Relaxed crystal structures

Rb2NiF6 (Fm-3m), relaxed in PBE:
{"group": "Fm-3m", "cell": {"a": 8.658}, "sites": [["Rb", "8c", 0.25, 0.25, 0.25], ["Ni", "4a", 0, 0, 0], ["F", "24e", 0.2089, 0, 0]]}

Cs2NiF6 (Fm-3m), relaxed in PBE:
{"group": "Fm-3m", "cell": {"a": 9.115}, "sites": [["Cs", "8c", 0.25, 0.25, 0.25], ["Ni", "4a", 0, 0, 0], ["F", "24e", 0.1986, 0, 0]]}

Cs2SnF6 (Fm-3m), relaxed in PBE:
{"group": "Fm-3m", "cell": {"a": 9.425}, "sites": [["Cs", "8c", 0.25, 0.25, 0.25], ["Sn", "4a", 0, 0, 0], ["F", "24e", 0.2124, 0, 0]]}

Cs2ZrF6 (Fm-3m), relaxed in PBE:
{"group": "Fm-3m", "cell": {"a": 9.491}, "sites": [["Cs", "8c", 0.25, 0.25, 0.25], ["Zr", "4a", 0, 0, 0], ["F", "24e", 0.2134, 0, 0]]}

Cs2CeF6 (Fm-3m), relaxed in PBE:
{"group": "Fm-3m", "cell": {"a": 9.693}, "sites": [["Cs", "8c", 0.25, 0.25, 0.25], ["Ce", "4a", 0, 0, 0], ["F", "24e", 0.2235, 0, 0]]}

Cs2CeF6 (P-3m1), relaxed in PBE:
{"group": "P-3m1", "cell": {"a": 6.739, "c": 5.121}, "sites": [["Cs", "2d", "1/3", "2/3", 0.6935], ["Ce", "1a", 0, 0, 0], ["F", "6i", 0.1579, 0.8421, 0.2268]]}

Cs2TeF6 (Fm-3m), relaxed in PBE:
{"group": "Fm-3m", "cell": {"a": 9.588}, "sites": [["Cs", "8c", 0.25, 0.25, 0.25], ["Te", "4a", 0, 0, 0], ["F", "24e", 0.2189, 0, 0]]}

Cs2TeF6 (P-3m1), relaxed in PBE:
{"group": "P-3m1", "cell": {"a": 6.607, "c": 5.202}, "sites": [["Cs", "2d", "1/3", "2/3", 0.6967], ["Te", "1a", 0, 0, 0], ["F", "6i", 0.1548, 0.8452, 0.2191]]}
